Relaxed crystal structures

AuSe (C2/m), relaxed in rev-vdW-DF2:
{"group": "C2/m", "cell": {"a": 12.029, "b": 3.787, "c": 8.471, "beta": 101}, "sites": [["Au", "4i", 0.0358, 0, 0.2989], ["Au", "4i", 0.3504, 0, 0.9878], ["Se", "4i", 0.3239, 0, 0.6923], ["Se", "4i", 0.3949, 0, 0.2826]]}

Na2AuBi (Cmcm), relaxed in rev-vdW-DF2:
{"group": "Cmcm", "cell": {"a": 9.457, "b": 7.578, "c": 5.921}, "sites": [["Na", "8g", 0.1801, 0.3189, 0.25], ["Au", "4a", 0, 0, 0], ["Bi", "4c", 0, 0.686, 0.25]]}

K2AuBi (Cmcm), relaxed in rev-vdW-DF2:
{"group": "Cmcm", "cell": {"a": 10.629, "b": 7.869, "c": 6.658}, "sites": [["K", "8g", 0.1716, 0.3194, 0.25], ["Au", "4a", 0, 0, 0], ["Bi", "4c", 0, 0.7183, 0.25]]}

Na2AuAs (Cmcm), relaxed in rev-vdW-DF2:
{"group": "Cmcm", "cell": {"a": 8.808, "b": 7.075, "c": 5.773}, "sites": [["Na", "8g", 0.1806, 0.3447, 0.25], ["Au", "4a", 0, 0, 0], ["As", "4c", 0, 0.7065, 0.25]]}

K3Au3Sb2 (R-3m), relaxed in rev-vdW-DF2:
{"group": "R-3m", "cell": {"a": 6.2, "c": 21.574}, "sites": [["K", "3a", 0, 0, 0], ["K", "6c", 0, 0, 0.4205], ["Au", "9d", 0.5, 0, 0.5], ["Sb", "6c", 0, 0, 0.2605]]}

CsAuTe (Pmma), relaxed in rev-vdW-DF2:
{"group": "Pmma", "cell": {"a": 6.132, "b": 5.343, "c": 7.214}, "sites": [["Cs", "2e", 0.25, 0, 0.2865], ["Au", "2b", 0, 0.5, 0], ["Te", "2f", 0.25, 0.5, 0.7027]]}

RbAu3Se2 (P-3m1), relaxed in rev-vdW-DF2:
{"group": "P-3m1", "cell": {"a": 6.142, "c": 5.215}, "sites": [["Rb", "1a", 0, 0, 0], ["Au", "3f", 0.5, 0, 0.5], ["Se", "2d", "1/3", "2/3", 0.1671]]}

CsAu3Se2 (P-3m1), relaxed in rev-vdW-DF2:
{"group": "P-3m1", "cell": {"a": 6.398, "c": 5.098}, "sites": [["Cs", "1a", 0, 0, 0], ["Au", "3f", 0.5, 0, 0.5], ["Se", "2d", "1/3", "2/3", 0.1786]]}

ScAuSn (F-43m), relaxed in rev-vdW-DF2:
{"group": "F-43m", "cell": {"a": 6.465}, "sites": [["Sc", "4a", 0, 0, 0], ["Au", "4c", 0.25, 0.25, 0.25], ["Sn", "4b", 0.5, 0.5, 0.5]]}

Au2S (Pn-3m), relaxed in rev-vdW-DF2:
{"group": "Pn-3m", "origin": 2, "cell": {"a": 5.291}, "sites": [["Au", "4b", 0, 0, 0], ["S", "2a", 0.25, 0.25, 0.25]]}

LiAuS (Fddd), relaxed in rev-vdW-DF2:
{"group": "Fddd", "origin": 2, "cell": {"a": 9.029, "b": 8.953, "c": 11.239}, "sites": [["Li", "16g", 0.125, 0.125, 0.4744], ["Au", "16c", 0, 0, 0], ["S", "16f", 0.125, 0.4154, 0.125]]}

CsAuSe (Cmcm), relaxed in rev-vdW-DF2:
{"group": "Cmcm", "cell": {"a": 7.128, "b": 8.642, "c": 6.965}, "sites": [["Cs", "4c", 0, 0.3706, 0.25], ["Au", "4a", 0, 0, 0], ["Se", "4c", 0, 0.7999, 0.25]]}
